Relaxed structures from a DFT study of these cases:
- butanoic acid adsorbed on bare TiN(100)
- the reaction nPrCOOH → C4H7O2* + H* (by O-H scission, with the H going to the surface's N; nPrCOOH = butanoic acid) on bare TiN(100)

They can include metastable forms and reference structures, such as a clean host or a free molecule. Learned potentials proposed many of the starting structures, and made any amorphous part.

A slab (C4H8N52O2Ti52), relaxed in r2SCAN+rVV10 with the first 52 atoms held:
118
Lattice="10.77 0 0 0 10.77 0 0 0 27.5" pbc="T T F"
N 0 0 6
Ti 2.071 0.414 6
N 4.142 0.828 6
Ti 6.214 1.243 6
N 8.285 1.657 6
Ti 10.356 2.071 6
N 1.657 2.485 6
Ti 3.728 2.9 6
N 5.799 3.314 6
Ti 7.87 3.728 6
N 9.942 4.142 6
Ti 1.243 4.557 6
N 3.314 4.971 6
Ti 5.385 5.385 6
N 7.456 5.799 6
Ti 9.527 6.214 6
N 0.828 6.628 6
Ti 2.9 7.042 6
N 4.971 7.456 6
Ti 7.042 7.87 6
N 9.113 8.285 6
Ti 0.414 8.699 6
N 2.485 9.113 6
Ti 4.557 9.527 6
N 6.628 9.942 6
Ti 8.699 10.356 6
Ti 0 0 8.112
N 2.071 0.414 8.112
Ti 4.142 0.828 8.112
N 6.214 1.243 8.112
Ti 8.285 1.657 8.112
N 10.356 2.071 8.112
Ti 1.657 2.485 8.112
N 3.728 2.9 8.112
Ti 5.799 3.314 8.112
N 7.87 3.728 8.112
Ti 9.942 4.142 8.112
N 1.243 4.557 8.112
Ti 3.314 4.971 8.112
N 5.385 5.385 8.112
Ti 7.456 5.799 8.112
N 9.527 6.214 8.112
Ti 0.828 6.628 8.112
N 2.9 7.042 8.112
Ti 4.971 7.456 8.112
N 7.042 7.87 8.112
Ti 9.113 8.285 8.112
N 0.414 8.699 8.112
Ti 2.485 9.113 8.112
N 4.557 9.527 8.112
Ti 6.628 9.942 8.112
N 8.699 10.356 8.112
N -0.001 0 10.241
Ti 2.07 0.414 10.224
N 4.145 0.83 10.24
N 8.285 1.656 10.248
Ti 10.337 2.068 10.23
N 1.654 2.485 10.24
Ti 3.735 2.899 10.224
N 5.802 3.315 10.238
Ti 7.872 3.708 10.237
N 9.941 4.14 10.24
Ti 1.242 4.557 10.224
N 3.314 4.97 10.239
Ti 5.386 5.383 10.228
N 7.457 5.797 10.241
Ti 9.528 6.209 10.222
N 0.827 6.626 10.239
Ti 2.899 7.041 10.224
N 4.971 7.457 10.24
Ti 7.043 7.876 10.224
N 9.113 8.288 10.241
Ti 0.413 8.696 10.223
N 2.485 9.113 10.238
Ti 4.557 9.531 10.226
N 6.628 9.944 10.244
Ti 8.694 10.374 10.235
Ti 6.23 1.248 10.261
Ti 4.106 0.822 12.23
Ti 1.652 2.489 12.231
Ti 5.792 3.352 12.232
Ti 9.943 4.149 12.236
Ti 3.305 4.971 12.234
Ti 7.461 5.811 12.232
Ti 0.827 6.627 12.234
Ti 4.967 7.449 12.235
Ti 9.119 8.284 12.234
Ti 2.485 9.106 12.233
Ti 6.629 9.912 12.237
Ti 0.011 10.765 12.236
Ti 8.326 1.649 12.337
N 2.072 0.412 12.394
N 6.198 1.237 12.435
N 10.374 2.073 12.367
N 3.725 2.901 12.387
N 7.865 3.745 12.372
N 1.243 4.558 12.392
N 5.382 5.387 12.394
N 9.528 6.214 12.39
N 2.898 7.041 12.391
N 7.041 7.87 12.396
N 0.416 8.695 12.389
N 4.553 9.524 12.39
N 8.705 10.339 12.379
H 6.182 1.526 13.984
O 8.406 1.765 14.499
H 8.756 4.384 14.908
O 6.228 1.86 14.984
C 7.492 2.007 15.292
C 8.99 4.594 15.957
H 9.935 5.14 15.984
H 8.209 5.256 16.339
H 9.889 2.685 16.392
C 7.774 2.495 16.683
C 9.067 3.302 16.762
H 6.912 3.07 17.027
H 7.831 1.607 17.324
H 9.278 3.523 17.811

A slab (C4H8N52O2Ti52), relaxed in r2SCAN+rVV10 with the first 52 atoms held:
118
Lattice="10.77 0 0 0 10.77 0 0 0 27.5" pbc="T T F"
N 0 0 6
Ti 2.071 0.414 6
N 4.142 0.828 6
Ti 6.214 1.243 6
N 8.285 1.657 6
Ti 10.356 2.071 6
N 1.657 2.485 6
Ti 3.728 2.9 6
N 5.799 3.314 6
Ti 7.87 3.728 6
N 9.942 4.142 6
Ti 1.243 4.557 6
N 3.314 4.971 6
Ti 5.385 5.385 6
N 7.456 5.799 6
Ti 9.527 6.214 6
N 0.828 6.628 6
Ti 2.9 7.042 6
N 4.971 7.456 6
Ti 7.042 7.87 6
N 9.113 8.285 6
Ti 0.414 8.699 6
N 2.485 9.113 6
Ti 4.557 9.527 6
N 6.628 9.942 6
Ti 8.699 10.356 6
Ti 0 0 8.112
N 2.071 0.414 8.112
Ti 4.142 0.828 8.112
N 6.214 1.243 8.112
Ti 8.285 1.657 8.112
N 10.356 2.071 8.112
Ti 1.657 2.485 8.112
N 3.728 2.9 8.112
Ti 5.799 3.314 8.112
N 7.87 3.728 8.112
Ti 9.942 4.142 8.112
N 1.243 4.557 8.112
Ti 3.314 4.971 8.112
N 5.385 5.385 8.112
Ti 7.456 5.799 8.112
N 9.527 6.214 8.112
Ti 0.828 6.628 8.112
N 2.9 7.042 8.112
Ti 4.971 7.456 8.112
N 7.042 7.87 8.112
Ti 9.113 8.285 8.112
N 0.414 8.699 8.112
Ti 2.485 9.113 8.112
N 4.557 9.527 8.112
Ti 6.628 9.942 8.112
N 8.699 10.356 8.112
Ti 2.075 0.396 10.228
N 4.143 0.827 10.241
Ti 6.216 1.241 10.224
N 8.286 1.656 10.239
Ti 10.355 2.07 10.224
N 1.657 2.482 10.24
Ti 3.728 2.898 10.223
N 5.8 3.313 10.238
Ti 7.87 3.727 10.223
N 9.942 4.142 10.239
Ti 1.245 4.563 10.223
N 3.313 4.973 10.24
Ti 5.382 5.386 10.227
N 7.456 5.8 10.24
Ti 9.529 6.217 10.23
N 0.827 6.629 10.234
N 4.968 7.456 10.246
Ti 7.038 7.872 10.227
N 9.115 8.286 10.24
Ti 0.431 8.698 10.236
N 2.486 9.114 10.248
Ti 4.541 9.522 10.235
N 6.625 9.94 10.241
Ti 8.702 10.354 10.225
N 0.002 10.768 10.24
Ti 2.893 7.058 10.261
Ti 10.767 0.001 12.232
Ti 4.147 0.839 12.235
Ti 8.286 1.656 12.235
Ti 1.653 2.481 12.231
Ti 5.807 3.312 12.234
Ti 9.941 4.134 12.234
Ti 3.322 4.935 12.23
Ti 7.462 5.795 12.234
Ti 0.792 6.617 12.228
Ti 4.998 7.458 12.242
Ti 9.102 8.29 12.24
Ti 6.627 9.947 12.234
Ti 2.496 9.154 12.334
N 2.069 0.433 12.364
N 6.218 1.244 12.39
N 10.355 2.071 12.391
N 3.731 2.901 12.394
N 7.872 3.726 12.391
N 1.242 4.552 12.385
N 5.389 5.381 12.39
N 9.526 6.209 12.392
N 2.906 7.026 12.44
N 7.04 7.87 12.398
N 0.4 8.695 12.36
N 4.571 9.534 12.383
N 8.699 10.358 12.394
H 2.506 7.009 13.97
O 2.304 9.232 14.502
H 10.007 7.804 14.699
O 2.047 7.053 14.923
C 1.909 8.319 15.234
H 8.666 8.801 15.297
H 10.759 10.112 15.508
C 9.59 8.294 15.586
C 10.589 9.272 16.189
H 9.332 7.501 16.292
C 1.178 8.623 16.505
H 1.048 7.711 17.088
H 1.792 9.325 17.074
H 10.184 9.694 17.113

A slab (C4H8N52O2Ti52), relaxed in r2SCAN+rVV10 with the first 52 atoms held:
118
Lattice="10.77 0 0 0 10.77 0 0 0 27.5" pbc="T T F"
N 0 0 6
Ti 2.071 0.414 6
N 4.142 0.828 6
Ti 6.214 1.243 6
N 8.285 1.657 6
Ti 10.356 2.071 6
N 1.657 2.485 6
Ti 3.728 2.9 6
N 5.799 3.314 6
Ti 7.87 3.728 6
N 9.942 4.142 6
Ti 1.243 4.557 6
N 3.314 4.971 6
Ti 5.385 5.385 6
N 7.456 5.799 6
Ti 9.527 6.214 6
N 0.828 6.628 6
Ti 2.9 7.042 6
N 4.971 7.456 6
Ti 7.042 7.87 6
N 9.113 8.285 6
Ti 0.414 8.699 6
N 2.485 9.113 6
Ti 4.557 9.527 6
N 6.628 9.942 6
Ti 8.699 10.356 6
Ti 0 0 8.112
N 2.071 0.414 8.112
Ti 4.142 0.828 8.112
N 6.214 1.243 8.112
Ti 8.285 1.657 8.112
N 10.356 2.071 8.112
Ti 1.657 2.485 8.112
N 3.728 2.9 8.112
Ti 5.799 3.314 8.112
N 7.87 3.728 8.112
Ti 9.942 4.142 8.112
N 1.243 4.557 8.112
Ti 3.314 4.971 8.112
N 5.385 5.385 8.112
Ti 7.456 5.799 8.112
N 9.527 6.214 8.112
Ti 0.828 6.628 8.112
N 2.9 7.042 8.112
Ti 4.971 7.456 8.112
N 7.042 7.87 8.112
Ti 9.113 8.285 8.112
N 0.414 8.699 8.112
Ti 2.485 9.113 8.112
N 4.557 9.527 8.112
Ti 6.628 9.942 8.112
N 8.699 10.356 8.112
Ti 2.05 0.403 10.235
N 4.139 0.828 10.236
Ti 6.218 1.248 10.219
N 8.285 1.655 10.233
Ti 10.354 2.053 10.232
N 1.656 2.482 10.241
Ti 3.731 2.898 10.217
N 5.801 3.315 10.234
Ti 7.87 3.731 10.217
N 9.941 4.142 10.237
Ti 1.241 4.555 10.227
N 3.316 4.969 10.235
Ti 5.389 5.384 10.219
N 7.459 5.801 10.24
Ti 9.526 6.238 10.238
N 0.827 6.628 10.237
Ti 2.894 7.042 10.227
N 4.976 7.456 10.234
Ti 7.059 7.874 10.227
Ti 0.405 8.704 10.217
N 2.482 9.11 10.235
Ti 4.551 9.527 10.224
N 6.63 9.944 10.235
Ti 8.722 10.346 10.228
N 9.116 8.288 10.271
N 0.001 10.767 10.269
Ti 4.145 0.846 12.23
Ti 8.256 1.668 12.234
Ti 1.669 2.502 12.238
Ti 5.799 3.316 12.23
Ti 9.932 4.119 12.229
Ti 3.334 4.965 12.23
Ti 7.46 5.784 12.236
Ti 0.845 6.519 12.22
Ti 4.997 7.444 12.228
Ti 2.595 9.122 12.219
Ti 6.598 9.956 12.224
N 8.668 10.377 12.299
Ti 10.752 0.103 12.353
N 2.081 0.411 12.386
N 6.207 1.251 12.386
N 10.35 2.082 12.395
N 3.733 2.9 12.388
N 7.864 3.733 12.384
N 1.251 4.543 12.404
N 5.387 5.38 12.388
N 9.534 6.207 12.387
N 2.907 7.035 12.387
N 7.03 7.868 12.395
Ti 9.005 8.281 12.36
N 0.468 8.662 12.434
N 4.566 9.531 12.404
H 0.387 8.718 13.452
O 9.202 8.679 14.449
O 10.474 10.531 14.445
H 8.876 1.683 14.603
C 9.613 9.76 14.965
H 7.3 1.295 15.348
C 8.301 1.695 15.537
H 8.197 2.74 15.833
H 8.011 9.753 16.341
C 9.029 10.151 16.305
C 9.05 0.879 16.586
H 10.084 1.225 16.64
H 9.592 9.608 17.073
H 8.604 1.049 17.57

A slab (C4H8N52O2Ti52), relaxed in r2SCAN+rVV10 with the first 52 atoms held:
118
Lattice="10.77 0 0 0 10.77 0 0 0 27.5" pbc="T T F"
N 0 0 6
Ti 2.071 0.414 6
N 4.142 0.828 6
Ti 6.214 1.243 6
N 8.285 1.657 6
Ti 10.356 2.071 6
N 1.657 2.485 6
Ti 3.728 2.9 6
N 5.799 3.314 6
Ti 7.87 3.728 6
N 9.942 4.142 6
Ti 1.243 4.557 6
N 3.314 4.971 6
Ti 5.385 5.385 6
N 7.456 5.799 6
Ti 9.527 6.214 6
N 0.828 6.628 6
Ti 2.9 7.042 6
N 4.971 7.456 6
Ti 7.042 7.87 6
N 9.113 8.285 6
Ti 0.414 8.699 6
N 2.485 9.113 6
Ti 4.557 9.527 6
N 6.628 9.942 6
Ti 8.699 10.356 6
Ti 0 0 8.112
N 2.071 0.414 8.112
Ti 4.142 0.828 8.112
N 6.214 1.243 8.112
Ti 8.285 1.657 8.112
N 10.356 2.071 8.112
Ti 1.657 2.485 8.112
N 3.728 2.9 8.112
Ti 5.799 3.314 8.112
N 7.87 3.728 8.112
Ti 9.942 4.142 8.112
N 1.243 4.557 8.112
Ti 3.314 4.971 8.112
N 5.385 5.385 8.112
Ti 7.456 5.799 8.112
N 9.527 6.214 8.112
Ti 0.828 6.628 8.112
N 2.9 7.042 8.112
Ti 4.971 7.456 8.112
N 7.042 7.87 8.112
Ti 9.113 8.285 8.112
N 0.414 8.699 8.112
Ti 2.485 9.113 8.112
N 4.557 9.527 8.112
Ti 6.628 9.942 8.112
N 8.699 10.356 8.112
Ti 2.051 0.412 10.23
N 4.14 0.829 10.235
Ti 6.229 1.232 10.233
N 8.289 1.647 10.246
Ti 10.352 2.046 10.234
N 1.656 2.486 10.235
Ti 3.73 2.901 10.214
N 5.801 3.311 10.237
Ti 7.872 3.716 10.231
N 9.941 4.142 10.237
Ti 1.244 4.555 10.214
N 3.314 4.971 10.233
Ti 5.385 5.387 10.216
N 7.456 5.795 10.241
Ti 9.521 6.233 10.224
N 0.825 6.632 10.238
Ti 2.896 7.04 10.216
N 4.976 7.459 10.236
Ti 7.062 7.886 10.23
Ti 0.384 8.711 10.232
N 2.486 9.114 10.239
Ti 4.579 9.533 10.233
N 6.642 9.942 10.237
Ti 8.701 10.349 10.164
N 9.109 8.294 10.287
N 10.759 10.766 10.254
Ti 4.116 0.84 12.226
Ti 1.657 2.506 12.229
Ti 5.784 3.314 12.229
Ti 9.949 4.161 12.227
Ti 3.315 4.97 12.228
Ti 7.438 5.776 12.236
Ti 0.851 6.626 12.228
Ti 4.967 7.438 12.225
Ti 2.513 9.1 12.225
Ti 0.106 0.034 12.316
Ti 8.273 1.728 12.251
N 7.023 7.855 12.349
N 0.441 8.689 12.331
Ti 6.548 9.94 12.256
N 2.083 0.419 12.409
N 6.202 1.255 12.374
N 10.357 2.088 12.365
N 3.726 2.906 12.382
N 7.866 3.723 12.4
N 1.25 4.557 12.382
N 5.379 5.38 12.387
N 9.532 6.2 12.412
N 2.902 7.036 12.388
Ti 9.115 8.156 12.413
N 4.554 9.523 12.392
N 8.661 10.402 12.745
C 8.968 10.05 14.148
O 9.066 8.725 14.318
H 6.119 10.378 14.355
O 10.377 10.643 14.39
H 0.068 9.903 14.807
H 8.058 1.04 15.008
C 8.09 10.727 15.197
H 6.761 9.057 15.345
C 6.69 10.144 15.269
H 8.586 10.591 16.162
H 5.779 1.038 16.323
H 4.864 10.301 16.436
C 5.871 10.722 16.416
H 6.346 10.509 17.375

A slab (C4H8N52O2Ti52), relaxed in r2SCAN+rVV10 with the first 52 atoms held:
118
Lattice="10.77 0 0 0 10.77 0 0 0 27.5" pbc="T T F"
N 0 0 6
Ti 2.071 0.414 6
N 4.142 0.828 6
Ti 6.214 1.243 6
N 8.285 1.657 6
Ti 10.356 2.071 6
N 1.657 2.485 6
Ti 3.728 2.9 6
N 5.799 3.314 6
Ti 7.87 3.728 6
N 9.942 4.142 6
Ti 1.243 4.557 6
N 3.314 4.971 6
Ti 5.385 5.385 6
N 7.456 5.799 6
Ti 9.527 6.214 6
N 0.828 6.628 6
Ti 2.9 7.042 6
N 4.971 7.456 6
Ti 7.042 7.87 6
N 9.113 8.285 6
Ti 0.414 8.699 6
N 2.485 9.113 6
Ti 4.557 9.527 6
N 6.628 9.942 6
Ti 8.699 10.356 6
Ti 0 0 8.112
N 2.071 0.414 8.112
Ti 4.142 0.828 8.112
N 6.214 1.243 8.112
Ti 8.285 1.657 8.112
N 10.356 2.071 8.112
Ti 1.657 2.485 8.112
N 3.728 2.9 8.112
Ti 5.799 3.314 8.112
N 7.87 3.728 8.112
Ti 9.942 4.142 8.112
N 1.243 4.557 8.112
Ti 3.314 4.971 8.112
N 5.385 5.385 8.112
Ti 7.456 5.799 8.112
N 9.527 6.214 8.112
Ti 0.828 6.628 8.112
N 2.9 7.042 8.112
Ti 4.971 7.456 8.112
N 7.042 7.87 8.112
Ti 9.113 8.285 8.112
N 0.414 8.699 8.112
Ti 2.485 9.113 8.112
N 4.557 9.527 8.112
Ti 6.628 9.942 8.112
N 8.699 10.356 8.112
N 0 -0.001 10.249
Ti 2.051 0.41 10.229
N 4.139 0.828 10.24
Ti 6.22 1.242 10.223
N 8.286 1.658 10.235
Ti 10.357 2.054 10.235
N 1.656 2.484 10.24
Ti 3.728 2.9 10.223
N 5.799 3.313 10.239
Ti 7.873 3.726 10.229
N 9.943 4.14 10.239
Ti 1.241 4.553 10.223
N 3.312 4.97 10.239
Ti 5.384 5.385 10.224
N 7.457 5.8 10.24
Ti 9.528 6.218 10.225
N 0.828 6.631 10.241
Ti 2.899 7.039 10.223
N 4.971 7.455 10.239
Ti 7.043 7.874 10.226
N 9.113 8.287 10.245
Ti 0.409 8.716 10.235
N 2.484 9.112 10.241
Ti 4.555 9.526 10.224
N 6.63 9.943 10.24
Ti 8.715 10.361 10.261
Ti 4.136 0.832 12.231
Ti 8.274 1.695 12.229
Ti 1.659 2.49 12.233
Ti 5.791 3.313 12.234
Ti 9.948 4.154 12.236
Ti 3.312 4.969 12.235
Ti 7.452 5.792 12.235
Ti 0.835 6.628 12.234
Ti 4.97 7.448 12.234
Ti 9.115 8.255 12.239
Ti 2.496 9.108 12.236
Ti 6.59 9.935 12.229
Ti 0.043 10.764 12.339
N 2.089 0.417 12.366
N 6.21 1.243 12.386
N 10.351 2.086 12.362
N 3.728 2.9 12.392
N 7.867 3.73 12.395
N 1.245 4.556 12.393
N 5.383 5.384 12.392
N 9.527 6.214 12.397
N 2.901 7.038 12.39
N 7.038 7.867 12.39
N 0.421 8.684 12.382
N 4.557 9.525 12.394
N 8.684 10.349 12.436
H 8.661 10.667 13.958
O 0.11 0.162 14.507
H 9.767 3.09 14.775
O 8.694 0.269 14.953
C 9.951 0.443 15.271
H 10.667 4.375 15.593
C 10.105 3.452 15.752
H 1.102 2.213 15.867
H 9.214 3.692 16.337
C 0.19 2.396 16.442
C 10.221 1.061 16.611
H 9.28 1.196 17.145
H 0.077 0.364 17.174
H 0.5 2.749 17.428

A slab (C4H8N52O2Ti52), relaxed in r2SCAN+rVV10 with the first 52 atoms held:
118
Lattice="10.77 0 0 0 10.77 0 0 0 27.5" pbc="T T F"
N 0 0 6
Ti 2.071 0.414 6
N 4.142 0.828 6
Ti 6.214 1.243 6
N 8.285 1.657 6
Ti 10.356 2.071 6
N 1.657 2.485 6
Ti 3.728 2.9 6
N 5.799 3.314 6
Ti 7.87 3.728 6
N 9.942 4.142 6
Ti 1.243 4.557 6
N 3.314 4.971 6
Ti 5.385 5.385 6
N 7.456 5.799 6
Ti 9.527 6.214 6
N 0.828 6.628 6
Ti 2.9 7.042 6
N 4.971 7.456 6
Ti 7.042 7.87 6
N 9.113 8.285 6
Ti 0.414 8.699 6
N 2.485 9.113 6
Ti 4.557 9.527 6
N 6.628 9.942 6
Ti 8.699 10.356 6
Ti 0 0 8.112
N 2.071 0.414 8.112
Ti 4.142 0.828 8.112
N 6.214 1.243 8.112
Ti 8.285 1.657 8.112
N 10.356 2.071 8.112
Ti 1.657 2.485 8.112
N 3.728 2.9 8.112
Ti 5.799 3.314 8.112
N 7.87 3.728 8.112
Ti 9.942 4.142 8.112
N 1.243 4.557 8.112
Ti 3.314 4.971 8.112
N 5.385 5.385 8.112
Ti 7.456 5.799 8.112
N 9.527 6.214 8.112
Ti 0.828 6.628 8.112
N 2.9 7.042 8.112
Ti 4.971 7.456 8.112
N 7.042 7.87 8.112
Ti 9.113 8.285 8.112
N 0.414 8.699 8.112
Ti 2.485 9.113 8.112
N 4.557 9.527 8.112
Ti 6.628 9.942 8.112
N 8.699 10.356 8.112
N 0.001 -0.001 10.249
Ti 2.052 0.411 10.229
N 4.139 0.828 10.24
Ti 6.221 1.242 10.224
N 8.287 1.658 10.238
Ti 10.357 2.052 10.237
N 1.657 2.484 10.241
Ti 3.727 2.899 10.225
N 5.799 3.313 10.239
Ti 7.872 3.725 10.229
N 9.942 4.14 10.24
Ti 1.242 4.553 10.221
N 3.313 4.97 10.239
Ti 5.384 5.384 10.224
N 7.457 5.799 10.24
Ti 9.528 6.219 10.225
N 0.828 6.631 10.241
Ti 2.898 7.039 10.223
N 4.97 7.455 10.239
Ti 7.043 7.873 10.226
N 9.113 8.286 10.244
Ti 0.409 8.717 10.235
N 2.485 9.112 10.241
Ti 4.555 9.527 10.224
N 6.63 9.943 10.24
Ti 8.716 10.361 10.263
Ti 4.137 0.832 12.232
Ti 8.277 1.695 12.233
Ti 1.658 2.491 12.236
Ti 5.791 3.314 12.235
Ti 9.946 4.155 12.232
Ti 3.312 4.969 12.233
Ti 7.452 5.791 12.235
Ti 0.835 6.629 12.233
Ti 4.97 7.448 12.234
Ti 9.114 8.254 12.238
Ti 2.496 9.108 12.236
Ti 6.591 9.935 12.229
Ti 0.043 10.763 12.339
N 2.089 0.417 12.367
N 6.21 1.244 12.386
N 10.351 2.088 12.371
N 3.729 2.901 12.391
N 7.868 3.73 12.396
N 1.244 4.557 12.389
N 5.383 5.384 12.391
N 9.527 6.213 12.396
N 2.901 7.038 12.39
N 7.038 7.867 12.39
N 0.42 8.682 12.38
N 4.557 9.525 12.394
N 8.683 10.349 12.434
H 8.67 10.628 13.979
O 0.123 0.111 14.504
H 0.248 2.807 14.944
O 8.714 0.177 14.986
C 9.974 0.329 15.3
C 0.458 3.02 15.997
H 1.335 3.668 16.033
H 1.557 1.205 16.369
H 10.379 3.58 16.397
C 10.249 0.793 16.701
C 0.685 1.726 16.77
H 9.346 1.266 17.092
H 10.424 10.665 17.304
H 0.897 1.945 17.82
